Relaxed structures: R-3m LiPb(10-11) on Cm InGa3N4(010) [wurtzite (11-20)]

10 cells of LiPb(10-11) on 2 of InGa3N4(010), with [3-41-2] along [101]; the film is strained by +1.9% and −4.1% in the plane and +1.6% along its normal. The learned potential PET-MAD placed the film on the substrate, for up to three pairs of terminations. DFT then relaxed up to 6 Å on each side of the interface, with the rest of the substrate held and the rest of the film rigid, and the same atoms of each slab alone.

The interface (84 Ga, 28 In, 40 Li, 112 N and 40 Pb atoms), relaxed in r2SCAN+rVV10:
304
Lattice="0.0513 10.6655 0 -11.3533 0 0 0 0 50.4" pbc="T T F"
N -10.36 0.773 7.53
N -4.683 0.773 7.53
N -8.458 3.227 7.742
N -2.781 3.227 7.742
In -8.589 5.261 7.682
In -2.912 5.261 7.682
N -10.483 6.091 7.688
N -4.807 6.091 7.688
N -8.556 8.745 7.871
N -2.88 8.745 7.871
Ga -10.171 2.551 7.984
Ga -4.495 2.551 7.984
Ga -10.195 7.874 8.035
Ga -4.518 7.874 8.035
Ga -8.717 10.587 7.954
Ga -3.04 10.587 7.954
In -5.723 0.019 9.205
In -0.046 0.019 9.205
N -7.429 6.105 9.233
N -1.753 6.105 9.233
N -7.704 0.702 9.347
N -2.027 0.702 9.347
Ga -7.537 2.658 9.321
Ga -1.86 2.658 9.321
N -5.66 3.348 9.333
N 0.016 3.348 9.333
Ga -5.654 5.362 9.271
Ga 0.023 5.362 9.271
Ga -7.525 8.039 9.342
Ga -1.849 8.039 9.342
N -5.664 8.57 9.4
N 0.013 8.57 9.4
N -10.336 0.766 10.914
N -4.659 0.766 10.914
In -8.471 5.346 10.931
In -2.795 5.346 10.931
Ga -8.561 0.013 10.987
Ga -2.885 0.013 10.987
Ga -10.383 2.702 11
Ga -4.706 2.702 11
N -8.482 3.216 10.978
N -2.806 3.216 10.978
N -10.496 5.998 10.955
N -4.82 5.998 10.955
Ga -10.376 7.957 11.01
Ga -4.699 7.957 11.01
N -8.503 8.668 10.995
N -2.826 8.668 10.995
In -11.351 0 12.593
In -5.675 0 12.593
N -7.682 0.67 12.593
N -2.005 0.67 12.593
Ga -7.573 2.625 12.593
Ga -1.897 2.625 12.593
N -5.691 3.346 12.593
N -0.014 3.346 12.593
Ga -5.679 5.354 12.593
Ga -0.003 5.354 12.593
N -7.439 6.117 12.593
N -1.763 6.117 12.593
Ga -7.538 8.043 12.593
Ga -1.861 8.043 12.593
N -11.31 8.541 12.593
N -5.633 8.541 12.593
Ga -8.543 0.021 14.225
Ga -2.867 0.021 14.225
N -10.303 0.784 14.225
N -4.627 0.784 14.225
Ga -10.402 2.711 14.225
Ga -4.725 2.711 14.225
N -8.497 3.208 14.225
N -2.821 3.208 14.225
In -8.487 5.333 14.225
In -2.811 5.333 14.225
N -10.494 6.002 14.225
N -4.818 6.002 14.225
Ga -10.386 7.957 14.225
Ga -4.709 7.957 14.225
N -8.504 8.679 14.225
N -2.827 8.679 14.225
In -11.351 0 15.856
In -5.675 0 15.856
N -7.682 0.67 15.856
N -2.005 0.67 15.856
Ga -7.573 2.625 15.856
Ga -1.897 2.625 15.856
N -5.691 3.346 15.856
N -0.014 3.346 15.856
Ga -5.679 5.354 15.856
Ga -0.003 5.354 15.856
N -7.439 6.117 15.856
N -1.763 6.117 15.856
Ga -7.538 8.043 15.856
Ga -1.861 8.043 15.856
N -11.31 8.541 15.856
N -5.633 8.541 15.856
Ga -8.543 0.021 17.488
Ga -2.867 0.021 17.488
N -10.303 0.784 17.488
N -4.627 0.784 17.488
Ga -10.402 2.711 17.488
Ga -4.725 2.711 17.488
N -8.497 3.208 17.488
N -2.821 3.208 17.488
In -8.487 5.333 17.488
In -2.811 5.333 17.488
N -10.494 6.002 17.488
N -4.818 6.002 17.488
Ga -10.386 7.957 17.488
Ga -4.709 7.957 17.488
N -8.504 8.679 17.488
N -2.827 8.679 17.488
In -11.351 0 19.12
In -5.675 0 19.12
N -7.682 0.67 19.12
N -2.005 0.67 19.12
Ga -7.573 2.625 19.12
Ga -1.897 2.625 19.12
N -5.691 3.346 19.12
N -0.014 3.346 19.12
Ga -5.679 5.354 19.12
Ga -0.003 5.354 19.12
N -7.439 6.117 19.12
N -1.763 6.117 19.12
Ga -7.538 8.043 19.12
Ga -1.861 8.043 19.12
N -11.31 8.541 19.12
N -5.633 8.541 19.12
Ga -8.543 0.021 20.752
Ga -2.867 0.021 20.752
N -10.303 0.784 20.752
N -4.627 0.784 20.752
Ga -10.402 2.711 20.752
Ga -4.725 2.711 20.752
N -8.497 3.208 20.752
N -2.821 3.208 20.752
In -8.487 5.333 20.752
In -2.811 5.333 20.752
N -10.494 6.002 20.752
N -4.818 6.002 20.752
Ga -10.386 7.957 20.752
Ga -4.709 7.957 20.752
N -8.504 8.679 20.752
N -2.827 8.679 20.752
In -11.351 0 22.383
In -5.675 0 22.383
N -7.682 0.67 22.383
N -2.005 0.67 22.383
Ga -7.573 2.625 22.383
Ga -1.897 2.625 22.383
N -5.691 3.346 22.383
N -0.014 3.346 22.383
Ga -5.679 5.354 22.383
Ga -0.003 5.354 22.383
N -7.439 6.117 22.383
N -1.763 6.117 22.383
Ga -7.538 8.043 22.383
Ga -1.861 8.043 22.383
N -11.31 8.541 22.383
N -5.633 8.541 22.383
Ga -8.543 0.021 24.015
Ga -2.867 0.021 24.015
N -10.303 0.784 24.015
N -4.627 0.784 24.015
Ga -10.402 2.711 24.015
Ga -4.725 2.711 24.015
N -8.497 3.208 24.015
N -2.821 3.208 24.015
In -8.487 5.333 24.015
In -2.811 5.333 24.015
N -10.494 6.002 24.015
N -4.818 6.002 24.015
Ga -10.386 7.957 24.015
Ga -4.709 7.957 24.015
N -8.504 8.679 24.015
N -2.827 8.679 24.015
N -7.654 0.664 25.616
N -1.987 0.684 25.617
Ga -7.554 2.614 25.597
Ga -1.889 2.632 25.631
N -5.681 3.335 25.63
N -0.011 3.341 25.605
Ga -5.672 5.344 25.637
Ga -7.505 8.041 25.579
Ga -1.828 8.034 25.572
N -11.296 8.566 25.625
N -5.618 8.562 25.611
In -11.321 0.037 25.733
In -5.627 0.029 25.742
Ga -0.004 5.348 25.655
N -7.435 6.112 25.67
N -1.774 6.104 25.681
Ga -10.381 2.694 27.23
N -8.501 3.236 27.196
Ga -4.641 8.001 27.225
N -8.489 8.687 27.238
N -2.788 8.716 27.192
Ga -8.481 0.038 27.284
Ga -2.781 0.073 27.298
Ga -4.723 2.682 27.26
N -2.842 3.213 27.279
In -8.493 5.349 27.333
N -4.8 6.035 27.255
N -10.482 6.051 27.276
Ga -10.368 8.001 27.256
N -10.258 0.762 27.403
N -4.585 0.761 27.43
In -2.798 5.322 27.382
Ga -7.265 7.963 28.534
Ga -1.633 7.966 28.511
Ga -7.476 2.532 28.663
N -0.01 3.43 28.685
N -7.524 0.676 28.79
N -1.82 0.693 28.826
Ga -1.715 2.586 28.796
N -5.752 3.416 28.816
Ga -5.727 5.343 28.809
N -5.552 8.591 28.788
Ga -0.011 5.343 28.905
N -11.26 8.595 28.908
N -7.468 6.16 29.034
N -1.745 6.175 28.973
In -5.536 0.024 29.266
In -11.155 0.077 29.261
Li -4.175 3.072 29.988
Li -9.798 7.995 30.096
Li -2.875 0.26 30.331
Li -8.629 5.286 30.281
Li -10.611 2.968 30.377
Li -5.129 7.658 30.409
Li -8.121 0.513 30.566
Li -2.435 6.015 30.683
Li -6.39 3.659 30.801
Li -0.707 8.541 30.943
Pb -1.761 3.403 31.811
Pb -10.908 5.964 31.905
Pb -5.282 1.278 32.143
Pb -10.108 10.279 32.223
Pb -8.63 2.799 32.28
Pb -4.467 5.043 32.276
Pb -3.27 8.164 32.442
Pb -6.659 9.03 32.46
Pb -7.659 5.891 32.756
Pb -1.922 0.425 32.862
Li -1.911 5.718 33.91
Li -10.972 1.822 34.05
Li -0.697 8.71 34.039
Li -7.764 0.552 34.083
Li -6.415 3.59 34.121
Li -9.03 8.041 34.118
Li -3.287 2.697 34.229
Li -10.005 4.719 34.312
Li -5.325 6.97 34.309
Li -4.392 10.122 34.298
Pb -2.042 0.505 36.048
Pb -5.443 1.572 36.048
Pb -8.844 2.638 36.048
Pb -0.891 3.705 36.048
Pb -4.292 4.771 36.048
Pb -7.693 5.838 36.048
Pb -11.094 6.904 36.048
Pb -3.142 7.971 36.048
Pb -6.542 9.038 36.048
Pb -9.943 10.104 36.048
Li -7.725 0.502 37.837
Li -11.126 1.569 37.837
Li -3.173 2.635 37.837
Li -6.574 3.702 37.837
Li -9.975 4.768 37.837
Li -2.023 5.835 37.837
Li -5.423 6.902 37.837
Li -8.824 7.968 37.837
Li -0.872 9.035 37.837
Li -4.273 10.101 37.837
Pb -2.052 0.503 39.595
Pb -5.453 1.57 39.595
Pb -8.854 2.636 39.595
Pb -0.902 3.703 39.595
Pb -4.302 4.769 39.595
Pb -7.703 5.836 39.595
Pb -11.104 6.903 39.595
Pb -3.152 7.969 39.595
Pb -6.553 9.036 39.595
Pb -9.953 10.102 39.595
Li -7.731 0.503 41.222
Li -11.132 1.57 41.222
Li -3.18 2.636 41.222
Li -6.581 3.703 41.222
Li -9.982 4.77 41.222
Li -2.029 5.836 41.222
Li -5.43 6.903 41.222
Li -8.831 7.969 41.222
Li -0.878 9.036 41.222
Li -4.279 10.102 41.222
Pb -2.061 0.501 42.994
Pb -5.462 1.568 42.994
Pb -8.862 2.634 42.994
Pb -0.91 3.701 42.994
Pb -4.311 4.767 42.994
Pb -7.712 5.834 42.994
Pb -11.113 6.9 42.994
Pb -3.16 7.967 42.994
Pb -6.561 9.033 42.994
Pb -9.962 10.1 42.994

The strained slab of R-3m LiPb(10-11) alone (40 Li and 40 Pb atoms), relaxed in r2SCAN+rVV10:
80
Lattice="0.0513 10.6655 0 -11.3533 0 0 0 0 25.6" pbc="T T F"
Li -7.65 0.479 6.597
Li -11.051 1.545 6.597
Li -3.098 2.612 6.597
Li -6.499 3.678 6.597
Li -9.9 4.745 6.597
Li -1.948 5.811 6.597
Li -5.349 6.878 6.597
Li -8.749 7.944 6.597
Li -0.797 9.011 6.597
Li -4.198 10.077 6.597
Pb -1.974 0.478 8.181
Pb -5.374 1.545 8.181
Pb -8.775 2.611 8.181
Pb -0.823 3.678 8.181
Pb -4.224 4.745 8.181
Pb -7.625 5.811 8.181
Pb -11.025 6.878 8.181
Pb -3.073 7.944 8.181
Pb -6.474 9.011 8.181
Pb -9.875 10.077 8.181
Li -7.65 0.478 9.996
Li -11.051 1.544 9.996
Li -3.098 2.611 9.996
Li -6.499 3.677 9.996
Li -9.9 4.744 9.996
Li -1.948 5.811 9.996
Li -5.348 6.877 9.996
Li -8.749 7.944 9.996
Li -0.797 9.01 9.996
Li -4.198 10.077 9.996
Pb -1.976 0.476 11.854
Pb -5.377 1.543 11.854
Pb -8.778 2.609 11.854
Pb -0.826 3.676 11.854
Pb -4.227 4.742 11.854
Pb -7.627 5.809 11.854
Pb -11.028 6.875 11.854
Pb -3.076 7.942 11.854
Pb -6.477 9.009 11.854
Pb -9.878 10.075 11.854
Li -7.659 0.473 13.643
Li -11.06 1.54 13.643
Li -3.108 2.606 13.643
Li -6.509 3.673 13.643
Li -9.909 4.739 13.643
Li -1.957 5.806 13.643
Li -5.358 6.872 13.643
Li -8.759 7.939 13.643
Li -0.806 9.006 13.643
Li -4.207 10.072 13.643
Pb -1.987 0.474 15.402
Pb -5.388 1.541 15.402
Pb -8.788 2.607 15.402
Pb -0.836 3.674 15.402
Pb -4.237 4.74 15.402
Pb -7.638 5.807 15.402
Pb -11.039 6.873 15.402
Pb -3.086 7.94 15.402
Pb -6.487 9.007 15.402
Pb -9.888 10.073 15.402
Li -7.666 0.474 17.028
Li -11.067 1.541 17.028
Li -3.114 2.608 17.028
Li -6.515 3.674 17.028
Li -9.916 4.741 17.028
Li -1.964 5.807 17.028
Li -5.364 6.874 17.028
Li -8.765 7.94 17.028
Li -0.813 9.007 17.028
Li -4.214 10.073 17.028
Pb -1.995 0.472 18.8
Pb -5.396 1.538 18.8
Pb -8.797 2.605 18.8
Pb -0.844 3.672 18.8
Pb -4.245 4.738 18.8
Pb -7.646 5.805 18.8
Pb -11.047 6.871 18.8
Pb -3.094 7.938 18.8
Pb -6.495 9.004 18.8
Pb -9.896 10.071 18.8

The interface (84 Ga, 28 In, 40 Li, 112 N and 40 Pb atoms), relaxed in r2SCAN+rVV10:
304
Lattice="0.0513 10.6655 0 -11.3533 0 0 0 0 50.4" pbc="T T F"
N -10.36 0.773 7.214
N -4.683 0.773 7.214
N -8.458 3.227 7.426
N -2.781 3.227 7.426
In -8.589 5.261 7.366
In -2.912 5.261 7.366
N -10.483 6.091 7.371
N -4.807 6.091 7.371
N -8.556 8.745 7.555
N -2.88 8.745 7.555
Ga -8.717 10.587 7.637
Ga -3.04 10.587 7.637
Ga -10.171 2.551 7.668
Ga -4.495 2.551 7.668
Ga -10.195 7.874 7.719
Ga -4.518 7.874 7.719
In -5.723 0.019 8.888
In -0.046 0.019 8.888
N -7.429 6.105 8.917
N -1.753 6.105 8.917
N -7.704 0.702 9.031
N -2.027 0.702 9.031
Ga -7.537 2.658 9.005
Ga -1.86 2.658 9.005
N -5.66 3.348 9.017
N 0.016 3.348 9.017
Ga -5.654 5.362 8.955
Ga 0.023 5.362 8.955
Ga -7.525 8.039 9.026
Ga -1.849 8.039 9.026
N -5.664 8.57 9.084
N 0.013 8.57 9.084
N -10.336 0.766 10.598
N -4.659 0.766 10.598
In -8.471 5.346 10.615
In -2.795 5.346 10.615
N -10.496 5.998 10.638
N -4.82 5.998 10.638
Ga -8.561 0.013 10.671
Ga -2.885 0.013 10.671
Ga -10.383 2.702 10.684
Ga -4.706 2.702 10.684
N -8.482 3.216 10.661
N -2.806 3.216 10.661
Ga -10.376 7.957 10.694
Ga -4.699 7.957 10.694
N -8.503 8.668 10.678
N -2.826 8.668 10.678
In -11.351 0 12.277
In -5.675 0 12.277
N -7.682 0.67 12.277
N -2.005 0.67 12.277
Ga -7.573 2.625 12.277
Ga -1.897 2.625 12.277
N -5.691 3.346 12.277
N -0.014 3.346 12.277
Ga -5.679 5.354 12.277
Ga -0.003 5.354 12.277
N -7.439 6.117 12.277
N -1.763 6.117 12.277
Ga -7.538 8.043 12.277
Ga -1.861 8.043 12.277
N -11.31 8.541 12.277
N -5.633 8.541 12.277
Ga -8.543 0.021 13.909
Ga -2.867 0.021 13.909
N -10.303 0.784 13.909
N -4.627 0.784 13.909
Ga -10.402 2.711 13.909
Ga -4.725 2.711 13.909
N -8.497 3.208 13.909
N -2.821 3.208 13.909
In -8.487 5.333 13.909
In -2.811 5.333 13.909
N -10.494 6.002 13.909
N -4.818 6.002 13.909
Ga -10.386 7.957 13.909
Ga -4.709 7.957 13.909
N -8.504 8.679 13.909
N -2.827 8.679 13.909
In -11.351 0 15.54
In -5.675 0 15.54
N -7.682 0.67 15.54
N -2.005 0.67 15.54
Ga -7.573 2.625 15.54
Ga -1.897 2.625 15.54
N -5.691 3.346 15.54
N -0.014 3.346 15.54
Ga -5.679 5.354 15.54
Ga -0.003 5.354 15.54
N -7.439 6.117 15.54
N -1.763 6.117 15.54
Ga -7.538 8.043 15.54
Ga -1.861 8.043 15.54
N -11.31 8.541 15.54
N -5.633 8.541 15.54
Ga -8.543 0.021 17.172
Ga -2.867 0.021 17.172
N -10.303 0.784 17.172
N -4.627 0.784 17.172
Ga -10.402 2.711 17.172
Ga -4.725 2.711 17.172
N -8.497 3.208 17.172
N -2.821 3.208 17.172
In -8.487 5.333 17.172
In -2.811 5.333 17.172
N -10.494 6.002 17.172
N -4.818 6.002 17.172
Ga -10.386 7.957 17.172
Ga -4.709 7.957 17.172
N -8.504 8.679 17.172
N -2.827 8.679 17.172
In -11.351 0 18.804
In -5.675 0 18.804
N -7.682 0.67 18.804
N -2.005 0.67 18.804
Ga -7.573 2.625 18.804
Ga -1.897 2.625 18.804
N -5.691 3.346 18.804
N -0.014 3.346 18.804
Ga -5.679 5.354 18.804
Ga -0.003 5.354 18.804
N -7.439 6.117 18.804
N -1.763 6.117 18.804
Ga -7.538 8.043 18.804
Ga -1.861 8.043 18.804
N -11.31 8.541 18.804
N -5.633 8.541 18.804
Ga -8.543 0.021 20.436
Ga -2.867 0.021 20.436
N -10.303 0.784 20.436
N -4.627 0.784 20.436
Ga -10.402 2.711 20.436
Ga -4.725 2.711 20.436
N -8.497 3.208 20.436
N -2.821 3.208 20.436
In -8.487 5.333 20.436
In -2.811 5.333 20.436
N -10.494 6.002 20.436
N -4.818 6.002 20.436
Ga -10.386 7.957 20.436
Ga -4.709 7.957 20.436
N -8.504 8.679 20.436
N -2.827 8.679 20.436
In -11.351 0 22.067
In -5.675 0 22.067
N -7.682 0.67 22.067
N -2.005 0.67 22.067
Ga -7.573 2.625 22.067
Ga -1.897 2.625 22.067
N -5.691 3.346 22.067
N -0.014 3.346 22.067
Ga -5.679 5.354 22.067
Ga -0.003 5.354 22.067
N -7.439 6.117 22.067
N -1.763 6.117 22.067
Ga -7.538 8.043 22.067
Ga -1.861 8.043 22.067
N -11.31 8.541 22.067
N -5.633 8.541 22.067
Ga -8.543 0.021 23.699
Ga -2.867 0.021 23.699
N -10.303 0.784 23.699
N -4.627 0.784 23.699
Ga -10.402 2.711 23.699
Ga -4.725 2.711 23.699
N -8.497 3.208 23.699
N -2.821 3.208 23.699
In -8.487 5.333 23.699
In -2.811 5.333 23.699
N -10.494 6.002 23.699
N -4.818 6.002 23.699
Ga -10.386 7.957 23.699
Ga -4.709 7.957 23.699
N -8.504 8.679 23.699
N -2.827 8.679 23.699
N -7.664 0.681 25.308
N -1.991 0.669 25.321
Ga -7.566 2.634 25.3
Ga -1.879 2.614 25.264
N -5.695 3.345 25.296
N -0.007 3.333 25.318
Ga 0.011 5.342 25.322
Ga -5.699 5.356 25.318
N -1.746 6.121 25.335
Ga -7.519 8.027 25.278
Ga -1.836 8.051 25.291
N -11.304 8.568 25.295
N -5.631 8.553 25.311
In -11.322 0.03 25.403
In -5.647 0.016 25.395
N -7.473 6.097 25.391
Ga -8.503 0.039 26.944
Ga -4.726 2.691 26.909
N -8.511 3.24 26.92
N -2.86 3.247 26.855
N -10.479 6.036 26.943
N -4.814 6.052 26.914
Ga -10.382 7.986 26.915
Ga -4.68 8.004 26.949
N -8.509 8.689 26.897
N -2.817 8.696 26.921
Ga -2.818 0.024 26.985
Ga -10.37 2.698 26.958
In -2.824 5.362 26.968
N -10.28 0.771 27.081
N -4.583 0.776 27.052
In -8.48 5.349 27.116
Ga -1.732 2.579 28.215
Ga -7.378 8.041 28.31
N -5.739 3.381 28.42
N -0.088 3.481 28.419
Ga -1.801 8.021 28.443
N -7.58 0.678 28.494
N -1.811 0.738 28.491
Ga -7.521 2.592 28.45
Ga -5.592 5.314 28.532
Ga -0.089 5.418 28.508
N 0.027 8.555 28.479
N -5.625 8.689 28.496
N -1.87 6.114 28.673
N -7.329 6.17 28.706
In -5.514 0.147 28.873
In -11.104 10.654 28.899
Pb -3.315 5.435 30.445
Pb -8.559 10.473 30.445
Pb -10.59 7.395 30.511
Pb -4.942 2.499 30.583
Pb -2.046 0.869 30.91
Pb -0.054 3.609 30.891
Pb -5.63 8.558 30.937
Pb -7.617 6.056 30.999
Pb -8.287 2.934 31.151
Pb -2.43 8.411 31.208
Li -2.688 3.212 32.546
Li -6.969 0.715 32.735
Li -10.454 1.528 32.713
Li -1.381 6.013 32.73
Li -8.412 8.296 32.687
Li -0.109 9.259 32.771
Li -6.017 3.962 32.895
Li -3.861 10.271 32.94
Li -9.435 4.929 33.009
Li -4.611 6.941 33.005
Pb -1.46 0.73 34.569
Pb -4.761 1.805 34.59
Pb -8.237 2.784 34.637
Pb -0.33 3.859 34.614
Pb -10.514 7.077 34.624
Pb -2.433 8.213 34.617
Pb -6.044 9.188 34.62
Pb -9.28 10.305 34.623
Pb -3.657 4.916 34.704
Pb -7.084 6.088 34.682
Li -7.103 0.69 36.427
Li -10.503 1.757 36.427
Li -2.551 2.823 36.427
Li -5.952 3.89 36.427
Li -9.353 4.956 36.427
Li -1.4 6.023 36.427
Li -4.801 7.089 36.427
Li -8.202 8.156 36.427
Li -0.249 9.223 36.427
Li -3.65 10.289 36.427
Pb -1.432 0.687 38.217
Pb -4.833 1.754 38.217
Pb -8.234 2.82 38.217
Pb -0.281 3.887 38.217
Pb -3.682 4.954 38.217
Pb -7.083 6.02 38.217
Pb -10.484 7.087 38.217
Pb -2.531 8.153 38.217
Pb -5.932 9.22 38.217
Pb -9.333 10.286 38.217
Li -7.106 0.691 39.989
Li -10.507 1.757 39.989
Li -2.555 2.824 39.989
Li -5.955 3.89 39.989
Li -9.356 4.957 39.989
Li -1.404 6.023 39.989
Li -4.805 7.09 39.989
Li -8.206 8.157 39.989
Li -0.253 9.223 39.989
Li -3.654 10.29 39.989
Pb -1.437 0.689 41.765
Pb -4.838 1.756 41.765
Pb -8.239 2.822 41.765
Pb -0.287 3.889 41.765
Pb -3.688 4.955 41.765
Pb -7.088 6.022 41.765
Pb -10.489 7.089 41.765
Pb -2.537 8.155 41.765
Pb -5.938 9.222 41.765
Pb -9.339 10.288 41.765
Li -7.115 0.687 43.292
Li -10.516 1.754 43.292
Li -2.564 2.82 43.292
Li -5.965 3.887 43.292
Li -9.365 4.953 43.292
Li -1.413 6.02 43.292
Li -4.814 7.087 43.292
Li -8.215 8.153 43.292
Li -0.262 9.22 43.292
Li -3.663 10.286 43.292

The strained slab of R-3m LiPb(10-11) alone (40 Li and 40 Pb atoms), relaxed in r2SCAN+rVV10:
80
Lattice="0.0513 10.6655 0 -11.3533 0 0 0 0 25.6" pbc="T T F"
Pb -1.583 0.692 6.661
Pb -4.686 1.786 6.659
Pb -8.384 2.822 6.66
Pb -0.132 3.916 6.659
Pb -3.839 4.959 6.66
Pb -6.937 6.053 6.66
Pb -10.641 7.092 6.66
Pb -2.389 8.187 6.659
Pb -6.086 9.223 6.66
Pb -9.189 10.318 6.659
Li -7.024 0.79 8.425
Li -10.598 1.686 8.428
Li -2.473 2.925 8.423
Li -6.049 3.82 8.425
Li -9.274 5.057 8.422
Li -1.5 5.952 8.421
Li -4.724 7.19 8.427
Li -8.302 8.086 8.424
Li -0.172 9.324 8.426
Li -3.748 10.22 8.424
Pb -1.486 0.695 10.12
Pb -4.784 1.783 10.119
Pb -8.287 2.828 10.12
Pb -0.233 3.917 10.119
Pb -3.735 4.961 10.12
Pb -7.035 6.05 10.12
Pb -10.539 7.093 10.119
Pb -2.482 8.183 10.119
Pb -5.987 9.227 10.12
Pb -9.284 10.315 10.12
Li -7.108 0.706 11.949
Li -10.509 1.772 11.949
Li -2.557 2.839 11.949
Li -5.958 3.905 11.949
Li -9.358 4.972 11.949
Li -1.406 6.038 11.949
Li -4.807 7.105 11.949
Li -8.208 8.172 11.949
Li -0.255 9.238 11.949
Li -3.656 10.305 11.949
Pb -1.438 0.703 13.739
Pb -4.839 1.769 13.739
Pb -8.239 2.836 13.739
Pb -0.287 3.902 13.739
Pb -3.688 4.969 13.739
Pb -7.089 6.036 13.739
Pb -10.49 7.102 13.739
Pb -2.537 8.169 13.739
Pb -5.938 9.235 13.739
Pb -9.339 10.302 13.739
Li -7.112 0.706 15.511
Li -10.513 1.773 15.511
Li -2.56 2.839 15.511
Li -5.961 3.906 15.511
Li -9.362 4.973 15.511
Li -1.41 6.039 15.511
Li -4.81 7.106 15.511
Li -8.211 8.172 15.511
Li -0.259 9.239 15.511
Li -3.66 10.305 15.511
Pb -1.443 0.705 17.287
Pb -4.844 1.772 17.287
Pb -8.245 2.838 17.287
Pb -0.292 3.905 17.287
Pb -3.693 4.971 17.287
Pb -7.094 6.038 17.287
Pb -10.495 7.104 17.287
Pb -2.543 8.171 17.287
Pb -5.943 9.237 17.287
Pb -9.344 10.304 17.287
Li -7.121 0.703 18.814
Li -10.522 1.769 18.814
Li -2.57 2.836 18.814
Li -5.97 3.902 18.814
Li -9.371 4.969 18.814
Li -1.419 6.035 18.814
Li -4.82 7.102 18.814
Li -8.22 8.169 18.814
Li -0.268 9.235 18.814
Li -3.669 10.302 18.814
